Relaxed structures from a DFT study of 1,3-dimethylimidazol-2-ylidene adsorbed on TiN(111), with a full layer of NH in the places of the next N

They can include metastable forms and reference structures, such as a clean host or a free molecule. Learned potentials proposed many of the starting structures, and made any amorphous part.

A slab (C5H20N50O12Ti48), relaxed in r2SCAN+rVV10 with the first 48 atoms held:
135
Lattice="10.3475 0 0 -5.1737 8.9612 0 0 0 31" pbc="T T F"
O 1.725 0 5
O 6.898 0 5
O -0.862 1.494 5
O 4.311 1.494 5
O 1.725 2.987 5
O 6.898 2.987 5
O -0.862 4.481 5
O 4.311 4.481 5
O -3.449 5.974 5
O 1.725 5.974 5
O -0.862 7.468 5
O 4.311 7.468 5
Ti 3.449 0 5.95
Ti 8.623 0 5.95
Ti 0.862 1.494 5.95
Ti 6.036 1.494 5.95
Ti -1.725 2.987 5.95
Ti 3.449 2.987 5.95
Ti 0.862 4.481 5.95
Ti 6.036 4.481 5.95
Ti -1.725 5.974 5.95
Ti 3.449 5.974 5.95
Ti -4.311 7.468 5.95
Ti 0.862 7.468 5.95
N 0 0 7.17
N 5.174 0 7.17
N 2.587 1.494 7.17
N 7.761 1.494 7.17
N 0 2.987 7.17
N 5.174 2.987 7.17
N -2.587 4.481 7.17
N 2.587 4.481 7.17
N 0 5.974 7.17
N 5.174 5.974 7.17
N -2.587 7.468 7.17
N 2.587 7.468 7.17
Ti 1.725 0 8.389
Ti 6.898 0 8.389
Ti -0.862 1.494 8.389
Ti 4.311 1.494 8.389
Ti 1.725 2.987 8.389
Ti 6.898 2.987 8.389
Ti -0.862 4.481 8.389
Ti 4.311 4.481 8.389
Ti -3.449 5.974 8.389
Ti 1.725 5.974 8.389
Ti -0.862 7.468 8.389
Ti 4.311 7.468 8.389
N 3.45 -0.001 9.611
N 8.622 0.002 9.609
N 0.863 1.495 9.608
N 6.035 1.494 9.612
N -1.726 2.988 9.611
N 3.45 2.988 9.61
N 0.862 4.482 9.61
N 6.036 4.48 9.612
N -1.724 5.974 9.612
N 3.45 5.975 9.611
N -4.31 7.467 9.608
N 0.862 7.468 9.612
Ti 5.172 0.002 10.841
Ti 2.592 1.494 10.831
Ti 7.761 1.493 10.836
Ti -0.002 2.992 10.831
Ti 5.171 2.988 10.84
Ti -2.584 4.48 10.841
Ti 2.589 4.485 10.833
Ti 0.002 5.972 10.84
Ti 5.177 5.978 10.832
Ti -2.588 7.468 10.836
Ti 2.588 7.473 10.833
Ti 5.172 8.959 10.824
N 9.481 1.494 12.042
N 1.728 2.993 12.043
N -3.447 8.957 12.042
N 6.9 0.003 12.053
N 4.311 1.495 12.062
N 6.901 2.986 12.054
N -0.861 4.481 12.062
N 4.31 4.48 12.05
N -3.448 5.978 12.053
N 1.725 5.973 12.05
N -0.865 7.47 12.054
N 4.312 7.469 12.05
Ti 0.86 1.49 13.237
Ti 3.454 0.009 13.299
Ti 8.629 0.002 13.287
Ti 6.043 1.501 13.294
Ti -1.719 2.995 13.299
Ti 3.447 2.982 13.3
Ti 0.859 4.476 13.3
Ti 6.036 4.493 13.271
Ti -1.722 5.985 13.294
Ti 3.447 5.971 13.278
Ti -4.313 7.474 13.287
Ti 0.873 7.474 13.271
N 2.575 1.492 14.347
N 0.004 2.977 14.347
N 0.004 0.006 14.35
N 7.765 1.495 14.366
N 5.177 2.996 14.357
N 2.584 4.476 14.356
N 7.755 4.484 14.358
N 0.006 5.981 14.357
N 5.172 5.973 14.354
N -2.588 7.473 14.366
N 2.587 7.466 14.354
N 0.006 8.958 14.358
H 2.355 1.494 15.339
H 0.117 2.787 15.339
H 0.041 0.071 15.364
H 7.79 1.469 15.38
H 5.211 3.073 15.367
H 2.592 4.49 15.371
H 7.699 4.472 15.37
H 0.055 6.049 15.367
H 5.153 5.988 15.369
H -2.623 7.481 15.38
H 2.609 7.457 15.369
H 0.022 8.904 15.37
H 4.257 1.645 16.553
H -0.709 4.508 16.555
C 3.753 1.623 17.523
C 1.431 2.481 17.491
C -0.475 4.058 17.524
H 3.222 0.678 17.62
N 2.774 2.688 17.614
H -1.026 3.125 17.619
N 0.937 3.746 17.615
C 3.1 4.019 17.792
C 1.925 4.696 17.792
H 4.113 4.368 17.906
H 1.718 5.747 17.907
H 4.485 1.717 18.326
H -0.762 4.736 18.329

A slab (C5H20N50O12Ti48), relaxed in r2SCAN+rVV10 with the first 48 atoms held:
135
Lattice="10.3475 0 0 -5.1737 8.9612 0 0 0 31" pbc="T T F"
O 1.725 0 5
O 6.898 0 5
O -0.862 1.494 5
O 4.311 1.494 5
O 1.725 2.987 5
O 6.898 2.987 5
O -0.862 4.481 5
O 4.311 4.481 5
O -3.449 5.974 5
O 1.725 5.974 5
O -0.862 7.468 5
O 4.311 7.468 5
Ti 3.449 0 5.95
Ti 8.623 0 5.95
Ti 0.862 1.494 5.95
Ti 6.036 1.494 5.95
Ti -1.725 2.987 5.95
Ti 3.449 2.987 5.95
Ti 0.862 4.481 5.95
Ti 6.036 4.481 5.95
Ti -1.725 5.974 5.95
Ti 3.449 5.974 5.95
Ti -4.311 7.468 5.95
Ti 0.862 7.468 5.95
N 0 0 7.17
N 5.174 0 7.17
N 2.587 1.494 7.17
N 7.761 1.494 7.17
N 0 2.987 7.17
N 5.174 2.987 7.17
N -2.587 4.481 7.17
N 2.587 4.481 7.17
N 0 5.974 7.17
N 5.174 5.974 7.17
N -2.587 7.468 7.17
N 2.587 7.468 7.17
Ti 1.725 0 8.389
Ti 6.898 0 8.389
Ti -0.862 1.494 8.389
Ti 4.311 1.494 8.389
Ti 1.725 2.987 8.389
Ti 6.898 2.987 8.389
Ti -0.862 4.481 8.389
Ti 4.311 4.481 8.389
Ti -3.449 5.974 8.389
Ti 1.725 5.974 8.389
Ti -0.862 7.468 8.389
Ti 4.311 7.468 8.389
N 3.449 0.001 9.61
N 8.623 0.001 9.61
N 0.863 1.494 9.611
N 6.036 1.495 9.611
N -1.724 2.987 9.612
N 3.45 2.987 9.612
N 0.863 4.48 9.611
N 6.036 4.481 9.611
N -1.724 5.974 9.61
N 3.449 5.974 9.61
N -4.311 7.468 9.61
N 0.862 7.468 9.61
Ti 5.173 0.005 10.834
Ti 10.346 0 10.832
Ti 2.59 1.494 10.837
Ti 7.763 1.493 10.837
Ti 0.001 2.988 10.838
Ti 5.175 2.988 10.838
Ti -2.584 4.482 10.837
Ti 2.589 4.483 10.837
Ti 0 5.971 10.834
Ti 5.173 5.976 10.833
Ti -2.588 7.469 10.832
Ti 2.588 7.469 10.831
N 6.901 0.004 12.048
N -3.448 5.977 12.049
N 1.727 5.971 12.048
N -0.865 7.468 12.044
N -3.448 8.96 12.049
N 4.312 1.494 12.058
N 9.483 1.494 12.052
N 1.725 2.99 12.053
N 6.899 2.986 12.053
N -0.862 4.482 12.058
N 4.31 4.481 12.052
N 4.312 7.468 12.052
Ti 3.453 -0.001 13.291
Ti 8.627 0.003 13.289
Ti 0.86 1.493 13.27
Ti 6.035 1.497 13.295
Ti -1.727 2.994 13.292
Ti 3.447 2.987 13.291
Ti 0.861 4.485 13.295
Ti 6.034 4.489 13.271
Ti -1.721 5.983 13.291
Ti 3.453 5.978 13.288
Ti -4.301 7.471 13.286
Ti 0.873 7.472 13.254
N 0.004 5.983 14.346
N 0.003 8.955 14.347
N 0.003 0.003 14.356
N 2.58 1.492 14.351
N 7.759 1.494 14.364
N 0 2.985 14.358
N 5.174 2.991 14.358
N 2.586 4.482 14.364
N 7.754 4.484 14.352
N 5.176 5.974 14.356
N -2.584 7.468 14.361
N 2.585 7.469 14.353
H 2.52 1.446 15.361
H 7.766 1.479 15.378
H 0.027 2.905 15.369
H 5.199 3.049 15.37
H 2.592 4.478 15.379
H 7.692 4.513 15.362
H 5.198 5.993 15.37
H 0.036 6.089 15.353
H -2.573 7.458 15.383
H 2.543 7.459 15.367
H 0.038 8.83 15.351
H -5.149 8.925 15.37
H 4.33 1.403 16.681
H -0.833 4.543 16.67
C 4.007 0.927 17.611
C -1.146 5.01 17.608
C -1.576 7.447 17.59
H 2.92 0.921 17.655
H -2.231 5.004 17.67
N -0.715 6.392 17.658
C 0.61 6.779 17.75
C 0.605 8.134 17.75
N -0.724 8.51 17.657
H 1.427 6.078 17.807
H 1.415 8.842 17.807
H 4.403 1.481 18.464
H -0.731 4.453 18.45

A slab (C5H20N50O12Ti48), relaxed in r2SCAN+rVV10 with the first 48 atoms held:
135
Lattice="10.3475 0 0 -5.1737 8.9612 0 0 0 31" pbc="T T F"
O 1.725 0 5
O 6.898 0 5
O -0.862 1.494 5
O 4.311 1.494 5
O 1.725 2.987 5
O 6.898 2.987 5
O -0.862 4.481 5
O 4.311 4.481 5
O -3.449 5.974 5
O 1.725 5.974 5
O -0.862 7.468 5
O 4.311 7.468 5
Ti 3.449 0 5.95
Ti 8.623 0 5.95
Ti 0.862 1.494 5.95
Ti 6.036 1.494 5.95
Ti -1.725 2.987 5.95
Ti 3.449 2.987 5.95
Ti 0.862 4.481 5.95
Ti 6.036 4.481 5.95
Ti -1.725 5.974 5.95
Ti 3.449 5.974 5.95
Ti -4.311 7.468 5.95
Ti 0.862 7.468 5.95
N 0 0 7.17
N 5.174 0 7.17
N 2.587 1.494 7.17
N 7.761 1.494 7.17
N 0 2.987 7.17
N 5.174 2.987 7.17
N -2.587 4.481 7.17
N 2.587 4.481 7.17
N 0 5.974 7.17
N 5.174 5.974 7.17
N -2.587 7.468 7.17
N 2.587 7.468 7.17
Ti 1.725 0 8.389
Ti 6.898 0 8.389
Ti -0.862 1.494 8.389
Ti 4.311 1.494 8.389
Ti 1.725 2.987 8.389
Ti 6.898 2.987 8.389
Ti -0.862 4.481 8.389
Ti 4.311 4.481 8.389
Ti -3.449 5.974 8.389
Ti 1.725 5.974 8.389
Ti -0.862 7.468 8.389
Ti 4.311 7.468 8.389
N 3.45 0 9.609
N 8.622 0.001 9.611
N 0.862 1.495 9.61
N 6.036 1.494 9.61
N -1.724 2.987 9.613
N 3.45 2.988 9.61
N 0.862 4.48 9.612
N 6.037 4.481 9.611
N -1.724 5.973 9.611
N 3.449 5.974 9.61
N -4.312 7.468 9.61
N 0.862 7.467 9.611
Ti -0.002 0.004 10.833
Ti 5.175 0.001 10.832
Ti 2.587 1.498 10.83
Ti 7.759 1.493 10.839
Ti 0 2.985 10.841
Ti 5.175 2.988 10.834
Ti -2.586 4.483 10.84
Ti 2.59 4.481 10.836
Ti 0 5.975 10.837
Ti 5.174 5.975 10.832
Ti -2.584 7.466 10.83
Ti 2.586 7.466 10.835
N 1.723 0.003 12.04
N 4.312 1.496 12.047
N 4.309 7.467 12.047
N 6.899 0 12.053
N -0.861 1.493 12.058
N 1.726 2.985 12.054
N 6.898 2.988 12.053
N -0.865 4.484 12.056
N 4.311 4.48 12.054
N -3.447 5.972 12.052
N 1.726 5.976 12.051
N -0.862 7.466 12.051
Ti 3.452 0.004 13.262
Ti 8.63 0.006 13.289
Ti 0.87 1.494 13.3
Ti 6.036 1.498 13.281
Ti -1.721 2.99 13.288
Ti 3.444 2.984 13.291
Ti 0.865 4.489 13.274
Ti 6.031 4.481 13.287
Ti -1.724 5.981 13.306
Ti 3.45 5.978 13.288
Ti -4.308 7.463 13.259
Ti 0.865 7.481 13.286
N -2.591 7.473 14.341
N -5.167 8.954 14.35
N 5.171 0.004 14.353
N 2.587 1.487 14.361
N 7.761 1.496 14.359
N 0.002 2.993 14.351
N 5.173 2.984 14.36
N 2.584 4.484 14.357
N 7.759 4.48 14.365
N 0.003 5.977 14.359
N 5.173 5.977 14.35
N 2.59 7.469 14.361
H -2.642 7.608 15.343
H 5.099 0.03 15.365
H 2.623 1.371 15.373
H 7.701 1.478 15.372
H 0.029 3.028 15.363
H 5.139 2.955 15.374
H 7.716 4.43 15.377
H 2.592 4.457 15.371
H 0.059 5.973 15.371
H 5.187 6.018 15.364
H 2.583 7.457 15.375
H 5.234 8.839 15.354
H -0.554 1.442 16.788
H -1.691 6.082 16.78
H 0.953 2.13 17.432
H -0.895 7.52 17.453
C 0.166 1.4 17.609
C -1.683 6.788 17.614
C -3.037 8.864 17.568
N 0.789 0.094 17.666
N -2.94 7.505 17.674
C 6.181 6.884 17.821
C 5.257 7.875 17.817
H 6.069 5.816 17.91
H 4.183 7.839 17.902
H -1.501 6.254 18.548
H -0.338 1.626 18.55

A slab (C5H20N50O12Ti48), relaxed in rev-vdW-DF2 with the first 48 atoms held:
135
Lattice="10.362 0 0 -5.181 8.9737 0 0 0 31.0434" pbc="T T F"
O 1.727 0 5.007
O 6.908 0 5.007
O -0.863 1.496 5.007
O 4.317 1.496 5.007
O 1.727 2.991 5.007
O 6.908 2.991 5.007
O -0.863 4.487 5.007
O 4.317 4.487 5.007
O -3.454 5.982 5.007
O 1.727 5.982 5.007
O -0.863 7.479 5.007
O 4.317 7.479 5.007
Ti 3.454 0 5.958
Ti 8.635 0 5.958
Ti 0.863 1.496 5.958
Ti 6.045 1.496 5.958
Ti -1.727 2.991 5.958
Ti 3.454 2.991 5.958
Ti 0.863 4.487 5.958
Ti 6.045 4.487 5.958
Ti -1.727 5.982 5.958
Ti 3.454 5.982 5.958
Ti -4.317 7.479 5.958
Ti 0.863 7.479 5.958
N 0 0 7.18
N 5.181 0 7.18
N 2.591 1.496 7.18
N 7.772 1.496 7.18
N 0 2.991 7.18
N 5.181 2.991 7.18
N -2.591 4.487 7.18
N 2.591 4.487 7.18
N 0 5.982 7.18
N 5.181 5.982 7.18
N -2.591 7.479 7.18
N 2.591 7.479 7.18
Ti 1.727 0 8.401
Ti 6.908 0 8.401
Ti -0.863 1.496 8.401
Ti 4.317 1.496 8.401
Ti 1.727 2.991 8.401
Ti 6.908 2.991 8.401
Ti -0.863 4.487 8.401
Ti 4.317 4.487 8.401
Ti -3.454 5.982 8.401
Ti 1.727 5.982 8.401
Ti -0.863 7.479 8.401
Ti 4.317 7.479 8.401
N 3.455 -0.001 9.624
N 8.634 0.001 9.622
N 0.864 1.496 9.622
N 6.043 1.496 9.625
N -1.728 2.992 9.623
N 3.455 2.992 9.623
N 0.864 4.488 9.623
N 6.045 4.487 9.625
N -1.726 5.982 9.625
N 3.454 5.983 9.624
N -4.316 7.478 9.622
N 0.863 7.478 9.625
Ti 2.596 1.496 10.847
Ti -0.002 2.996 10.847
Ti 2.593 4.491 10.849
Ti 5.184 5.986 10.849
Ti 2.592 7.483 10.849
Ti 5.179 8.971 10.841
Ti 5.18 0.002 10.856
Ti 7.772 1.495 10.851
Ti 5.179 2.992 10.855
Ti -2.588 4.487 10.856
Ti 0.001 5.981 10.855
Ti -2.591 7.478 10.851
N 6.91 0.002 12.068
N 4.317 1.496 12.076
N 9.493 1.495 12.059
N 1.729 2.996 12.059
N 6.91 2.99 12.069
N -0.863 4.487 12.076
N 4.316 4.486 12.067
N -3.453 5.985 12.068
N 1.727 5.981 12.067
N -0.866 7.479 12.069
N 4.318 7.479 12.066
N -3.452 8.969 12.059
Ti 3.457 0.006 13.312
Ti 8.641 0.002 13.301
Ti 0.861 1.491 13.253
Ti 6.05 1.501 13.307
Ti -1.724 2.997 13.312
Ti 3.451 2.986 13.312
Ti 0.86 4.482 13.312
Ti 6.042 4.497 13.288
Ti -1.725 5.99 13.307
Ti 3.452 5.979 13.295
Ti -4.319 7.484 13.301
Ti 0.873 7.481 13.288
N 0.003 0.006 14.377
N 2.58 1.493 14.371
N 7.775 1.497 14.391
N 0.003 2.981 14.371
N 5.183 2.997 14.382
N 2.587 4.481 14.382
N 7.766 4.49 14.383
N 0.004 5.987 14.382
N 5.179 5.981 14.381
N -2.591 7.482 14.391
N 2.59 7.476 14.381
N 0.005 8.97 14.383
H 0.039 0.068 15.399
H 2.379 1.493 15.375
H 7.795 1.471 15.414
H 0.103 2.805 15.375
H 5.209 3.055 15.403
H 2.595 4.495 15.406
H 7.711 4.481 15.405
H 0.04 6.038 15.404
H 5.167 5.999 15.405
H -2.623 7.487 15.414
H 2.612 7.475 15.405
H 0.024 8.92 15.405
H 4.285 1.587 16.706
H -0.772 4.501 16.702
C 3.712 1.534 17.645
C 1.382 2.397 17.611
C -0.532 3.982 17.643
H 3.166 0.584 17.677
N 2.732 2.607 17.709
H -1.081 3.034 17.679
N 0.887 3.671 17.709
C 3.062 3.947 17.846
C 1.882 4.627 17.845
H 4.083 4.303 17.934
H 1.679 5.69 17.933
H 4.397 1.592 18.503
H -0.825 4.608 18.497

A slab (C5H20N50O12Ti48), relaxed in vdW-DF2 with the first 48 atoms held:
135
Lattice="10.6041 0 0 -5.3021 9.1834 0 0 0 31.7688" pbc="T T F"
O 1.768 0 5.124
O 7.069 0 5.124
O -0.883 1.531 5.124
O 4.418 1.531 5.124
O 1.768 3.061 5.124
O 7.069 3.061 5.124
O -0.883 4.592 5.124
O 4.418 4.592 5.124
O -3.535 6.122 5.124
O 1.768 6.122 5.124
O -0.883 7.653 5.124
O 4.418 7.653 5.124
Ti 3.534 0 6.098
Ti 8.837 0 6.098
Ti 0.883 1.531 6.098
Ti 6.186 1.531 6.098
Ti -1.768 3.061 6.098
Ti 3.534 3.061 6.098
Ti 0.883 4.592 6.098
Ti 6.186 4.592 6.098
Ti -1.768 6.122 6.098
Ti 3.534 6.122 6.098
Ti -4.418 7.653 6.098
Ti 0.883 7.653 6.098
N 0 0 7.348
N 5.302 0 7.348
N 2.651 1.531 7.348
N 7.953 1.531 7.348
N 0 3.061 7.348
N 5.302 3.061 7.348
N -2.651 4.592 7.348
N 2.651 4.592 7.348
N 0 6.122 7.348
N 5.302 6.122 7.348
N -2.651 7.653 7.348
N 2.651 7.653 7.348
Ti 1.768 0 8.597
Ti 7.069 0 8.597
Ti -0.883 1.531 8.597
Ti 4.418 1.531 8.597
Ti 1.768 3.061 8.597
Ti 7.069 3.061 8.597
Ti -0.883 4.592 8.597
Ti 4.418 4.592 8.597
Ti -3.535 6.122 8.597
Ti 1.768 6.122 8.597
Ti -0.883 7.653 8.597
Ti 4.418 7.653 8.597
N 3.536 -0.001 9.847
N 8.836 0.001 9.846
N 0.884 1.531 9.845
N 6.185 1.531 9.849
N -1.768 3.062 9.847
N 3.536 3.062 9.847
N 0.884 4.593 9.847
N 6.186 4.592 9.849
N -1.767 6.122 9.849
N 3.535 6.123 9.848
N -4.417 7.652 9.846
N 0.884 7.653 9.849
Ti 5.3 0.001 11.107
Ti 2.656 1.531 11.098
Ti 7.955 1.53 11.105
Ti -0.002 3.066 11.098
Ti 5.301 3.063 11.107
Ti -2.65 4.59 11.107
Ti 2.653 4.595 11.102
Ti 0.002 6.122 11.106
Ti 5.306 6.125 11.102
Ti -2.652 7.654 11.105
Ti 2.652 7.658 11.102
Ti 5.3 9.18 11.094
N 7.071 0.001 12.348
N 9.717 1.53 12.339
N 1.769 3.064 12.337
N 7.071 3.06 12.349
N 4.418 4.591 12.346
N -3.534 6.123 12.348
N 1.768 6.122 12.346
N -0.885 7.654 12.348
N 4.419 7.654 12.346
N -3.533 9.18 12.339
N 4.418 1.531 12.352
N -0.883 4.591 12.352
Ti 3.539 0.006 13.626
Ti 8.843 0.002 13.62
Ti 0.882 1.528 13.574
Ti 6.192 1.535 13.618
Ti -1.764 3.068 13.625
Ti 3.534 3.057 13.623
Ti 0.881 4.589 13.625
Ti 6.185 4.6 13.61
Ti -1.766 6.13 13.617
Ti 3.534 6.12 13.61
Ti -4.42 7.659 13.619
Ti 0.892 7.656 13.608
N 0.003 0.005 14.691
N 2.643 1.53 14.682
N 7.957 1.531 14.703
N 0.004 3.053 14.683
N 5.302 3.065 14.697
N 2.649 4.587 14.692
N 7.951 4.593 14.698
N 0.003 6.124 14.697
N 5.301 6.121 14.696
N -2.652 7.657 14.702
N 2.651 7.651 14.696
N 0.004 9.181 14.697
H 0.037 0.058 15.709
H 2.505 1.532 15.691
H 7.969 1.515 15.722
H 0.069 2.936 15.692
H 5.313 3.093 15.716
H 2.657 4.591 15.711
H 7.928 4.59 15.718
H 5.291 6.134 15.716
H 0.017 6.152 15.716
H 2.665 7.648 15.715
H -2.674 7.658 15.722
H 0.015 9.15 15.716
H 4.475 1.563 17.253
H -0.671 4.615 17.293
H 3.253 0.51 18.003
C 3.805 1.441 18.108
C 1.465 2.348 18.082
H -1.002 3.049 18.069
N 2.828 2.539 18.152
N 0.988 3.638 18.17
C -0.441 3.978 18.151
C 3.181 3.888 18.271
H 4.201 4.228 18.33
C 2.011 4.587 18.282
H 1.828 5.645 18.355
H 4.391 1.417 19.029
H -0.721 4.493 19.072
